Relaxed structures: Ag3AsSe4

Films of Ag3AsSe4 with (100) faces were cut to different thicknesses. Each has the bulk's composition, and bare surfaces. Indices refer to the conventional cell of the ordered crystal (Pmn21). The in-plane lattice was held at the bulk's, and all atoms relaxed.

The (100) surface of Ag3AsSe4 (Pmn21), 4.0 Å film, relaxed in r2SCAN:
8
Lattice="7.4347 0 0 0 6.7369 0 0 0 16.7636" pbc="T T F"
Se 3.325 5.436 6.485
Ag 5.364 0.136 6.988
Se 7.307 1.023 8.382
Se 0.127 3.479 8.382
Ag 5.18 4.397 8.382
As 1.921 5.461 8.382
Ag 5.364 0.136 9.776
Se 3.325 5.436 10.278

The (100) surface of Ag3AsSe4 (Pmn21), 4.0 Å film, relaxed in PBEsol:
8
Lattice="7.3518 0 0 0 6.607 0 0 0 16.7636" pbc="T T F"
Se 3.307 5.326 6.479
Ag 5.32 0.122 6.999
Se 7.247 0.977 8.382
Se 0.112 3.455 8.382
Ag 5.071 4.304 8.382
As 1.872 5.379 8.382
Ag 5.32 0.122 9.765
Se 3.307 5.326 10.284

The (100) surface of Ag3AsSe4 (Pmn21), 4.0 Å film, relaxed in HSE06:
8
Lattice="7.3166 0 0 0 6.9445 0 0 0 16.7636" pbc="T T F"
Se 3.26 5.631 6.502
Ag 5.298 0.151 6.969
Se 7.227 1.069 8.382
Se 0.118 3.506 8.382
Ag 5.082 4.527 8.382
As 1.862 5.623 8.382
Ag 5.298 0.151 9.794
Se 3.26 5.631 10.261

The (100) surface of Ag3AsSe4 (Pmn21), 8.0 Å film, relaxed in r2SCAN:
16
Lattice="7.4347 0 0 0 6.7369 0 0 0 20.7405" pbc="T T F"
Se 2.222 0.634 6.732
Se 1.967 2.918 7.402
Ag 4.483 0.176 7.732
As 1.257 5.9 8.497
Ag 7.28 2.866 8.819
Se 6.624 0.277 8.978
Ag 2.662 2.6 9.95
Se 5.14 3.396 10.26
Se 2.295 0.028 10.48
Ag 4.773 5.968 10.79
Se 0.811 3.645 11.762
Ag 0.155 6.234 11.922
As 6.178 2.531 12.243
Ag 2.951 3.545 13.008
Se 5.468 6.287 13.339
Se 5.212 4.002 14.008

The (100) surface of Ag3AsSe4 (Pmn21), 8.0 Å film, relaxed in PBEsol:
16
Lattice="7.3518 0 0 0 6.607 0 0 0 20.7405" pbc="T T F"
Se 2.258 0.724 6.731
Se 1.901 3.011 7.533
Ag 4.439 0.223 7.789
As 1.34 5.735 8.385
Se 6.588 0.203 8.965
Ag 7.201 2.737 8.965
Ag 2.59 2.519 10.03
Se 5.045 3.252 10.307
Se 2.306 6.556 10.434
Ag 4.762 5.822 10.711
Se 0.764 3.507 11.775
Ag 0.151 6.041 11.776
As 6.012 2.432 12.356
Ag 2.912 3.527 12.952
Se 5.451 6.315 13.207
Se 5.093 4.027 14.009

The (100) surface of Ag3AsSe4 (Pmn21), 8.0 Å film, relaxed in HSE06:
16
Lattice="7.3166 0 0 0 6.9445 0 0 0 20.7405" pbc="T T F"
Se 2.063 0.803 6.628
Ag 4.43 0.316 7.357
Se 1.798 3.034 7.43
As 1.222 6.157 8.315
Se 6.418 0.171 8.847
Ag 7.01 2.78 8.86
Ag 2.601 2.607 9.921
Se 2.267 0.004 10.304
Se 5.05 3.476 10.436
Ag 4.715 6.079 10.819
Se 0.899 3.644 11.894
Ag 0.306 6.252 11.881
As 6.095 2.685 12.425
Se 5.519 6.506 13.311
Ag 2.887 3.788 13.383
Se 5.254 4.275 14.113

The (100) surface of Ag3AsSe4 (Pmn21), 11.9 Å film, relaxed in r2SCAN:
24
Lattice="7.4347 0 0 0 6.7369 0 0 0 24.7175" pbc="T T F"
Se 2.244 0.922 6.589
Ag 4.564 0.376 7.313
Se 1.925 3.151 7.534
As 1.347 5.994 8.195
Se 6.672 0.301 8.588
Ag 7.19 2.902 8.896
Ag 2.422 2.623 10.096
Ag 4.836 5.963 10.155
Se 2.353 6.675 10.233
Se 5.089 3.353 10.397
Se 5.965 0.238 12.359
As 6.192 2.569 12.359
Se 1.047 3.276 12.359
Ag 0.899 5.904 12.359
Se 5.089 3.353 14.321
Se 2.353 6.675 14.485
Ag 2.422 2.623 14.621
Ag 4.836 5.963 14.562
Ag 7.19 2.902 15.821
Se 6.672 0.301 16.129
As 1.347 5.994 16.522
Se 1.925 3.151 17.184
Ag 4.564 0.376 17.404
Se 2.244 0.922 18.129

The (100) surface of Ag3AsSe4 (Pmn21), 11.9 Å film, relaxed in PBEsol:
24
Lattice="7.3518 0 0 0 6.607 0 0 0 24.7175" pbc="T T F"
Se 2.225 0.885 6.649
Ag 4.492 0.35 7.42
Se 1.874 3.162 7.623
As 1.353 5.836 8.253
Se 6.597 0.321 8.649
Ag 7.085 2.873 8.944
Ag 2.378 2.584 10.12
Ag 4.802 5.842 10.172
Se 2.356 6.559 10.293
Se 4.993 3.272 10.383
Se 5.911 0.156 12.359
As 6.13 2.506 12.359
Se 1.097 3.213 12.359
Ag 0.921 5.791 12.359
Se 4.993 3.272 14.335
Se 2.356 6.559 14.424
Ag 4.802 5.842 14.545
Ag 2.378 2.584 14.597
Ag 7.085 2.873 15.774
Se 6.597 0.321 16.068
As 1.353 5.836 16.464
Se 1.874 3.162 17.094
Ag 4.492 0.35 17.298
Se 2.225 0.885 18.068

The (100) surface of Ag3AsSe4 (Pmn21), 11.9 Å film, relaxed in HSE06:
24
Lattice="7.3166 0 0 0 6.9445 0 0 0 24.7175" pbc="T T F"
Se 2.138 1.014 6.539
Ag 4.526 0.463 7.054
Se 1.876 3.181 7.524
As 1.323 6.244 8.113
Se 6.505 0.259 8.526
Ag 7.005 2.857 8.831
Ag 2.412 2.627 10.097
Ag 4.8 6.106 10.249
Se 2.318 6.903 10.151
Se 5.03 3.488 10.426
Se 5.936 0.371 12.359
As 6.125 2.693 12.359
Se 1.054 3.429 12.359
Ag 0.955 6.091 12.359
Se 5.03 3.488 14.291
Ag 4.8 6.106 14.468
Ag 2.412 2.627 14.621
Se 2.318 6.903 14.567
Ag 7.005 2.857 15.886
Se 6.505 0.259 16.192
As 1.323 6.244 16.605
Se 1.876 3.181 17.194
Ag 4.526 0.463 17.664
Se 2.138 1.014 18.178

The (100) surface of Ag3AsSe4 (Pmn21), 15.9 Å film, relaxed in r2SCAN:
32
Lattice="7.4347 0 0 0 6.7369 0 0 0 28.6945" pbc="T T F"
Se 2.313 0.855 6.639
Ag 4.628 0.366 7.46
Se 1.921 3.101 7.482
As 1.413 5.959 8.282
Ag 7.129 2.846 8.748
Se 6.741 0.22 8.75
Ag 2.277 2.639 10.105
Se 4.95 3.264 10.187
Se 2.482 6.715 10.284
Ag 4.95 5.866 10.416
Se 0.771 3.703 12.038
As 6.065 2.662 12.193
Se 6.041 0.328 12.525
Ag 1.171 6.435 12.556
Ag 2.22 2.561 13.833
Se 4.786 3.487 14.008
Se 2.649 0.118 14.687
Ag 5.214 5.929 14.861
Ag 6.264 3.066 16.138
Se 1.393 3.697 16.169
As 1.37 6.03 16.502
Se 6.664 0.335 16.656
Ag 2.485 2.498 18.278
Se 4.952 3.346 18.411
Se 2.485 6.632 18.508
Ag 5.158 6.007 18.59
Se 0.694 3.588 19.944
Ag 0.306 6.214 19.947
As 6.022 2.591 20.412
Ag 2.806 3.735 21.234
Se 5.513 6.47 21.213
Se 5.122 4.224 22.056

The (100) surface of Ag3AsSe4 (Pmn21), 15.9 Å film, relaxed in PBEsol:
32
Lattice="7.3518 0 0 0 6.607 0 0 0 28.6945" pbc="T T F"
Se 2.483 0.711 6.93
Ag 4.725 0.253 7.848
Se 2.088 2.961 7.823
As 1.541 5.658 8.513
Se 6.867 0.215 9.036
Ag 7.233 2.798 9.065
Se 4.881 3.082 10.204
Ag 2.295 2.295 10.585
Ag 5.151 5.644 10.596
Se 2.645 6.332 10.554
Se 0.745 3.948 11.861
As 6.04 2.669 12.237
Ag 1.231 0.051 12.694
Se 6.003 0.323 12.749
Ag 2.252 2.755 13.552
Se 4.682 3.722 13.9
Se 2.669 0.419 14.795
Ag 5.1 6.058 15.143
Se 1.348 3.626 15.945
Ag 6.121 3.355 16
As 1.312 5.972 16.457
Se 6.607 0.644 16.834
Ag 2.201 2.34 18.099
Se 4.706 3.028 18.141
Ag 5.057 5.598 18.109
Se 2.47 6.386 18.49
Ag 0.118 6.102 19.63
Se 0.484 3.519 19.658
As 5.81 2.355 20.182
Ag 2.627 3.557 20.847
Se 5.264 6.264 20.871
Se 4.869 4.014 21.764

The (100) surface of Ag3AsSe4 (Pmn21), 15.9 Å film, relaxed in HSE06:
32
Lattice="7.3166 0 0 0 6.9445 0 0 0 28.6945" pbc="T T F"
Se 2.068 0.986 6.448
Ag 4.46 0.474 7.023
Se 1.766 3.178 7.364
As 1.256 6.248 8.057
Se 6.443 0.258 8.499
Ag 6.918 2.865 8.735
Ag 2.358 2.649 9.915
Se 2.301 6.941 10.07
Se 4.918 3.5 10.32
Ag 4.788 6.122 10.305
Se 0.912 3.575 12.058
As 6.025 2.766 12.274
Ag 0.976 6.25 12.315
Se 5.899 0.431 12.393
Ag 2.379 2.756 14.09
Se 4.936 3.578 14.186
Se 2.38 0.106 14.508
Ag 4.938 6.228 14.605
Se 1.418 3.904 16.302
Ag 6.34 2.777 16.38
As 1.292 6.238 16.42
Se 6.404 0.103 16.636
Se 2.398 0.028 18.374
Ag 2.528 2.65 18.39
Se 5.015 3.469 18.625
Ag 4.959 6.122 18.78
Ag 0.399 6.338 19.959
Se 0.874 3.73 20.196
As 6.061 2.776 20.637
Se 5.551 6.65 21.33
Ag 2.857 3.946 21.671
Se 5.249 4.459 22.247
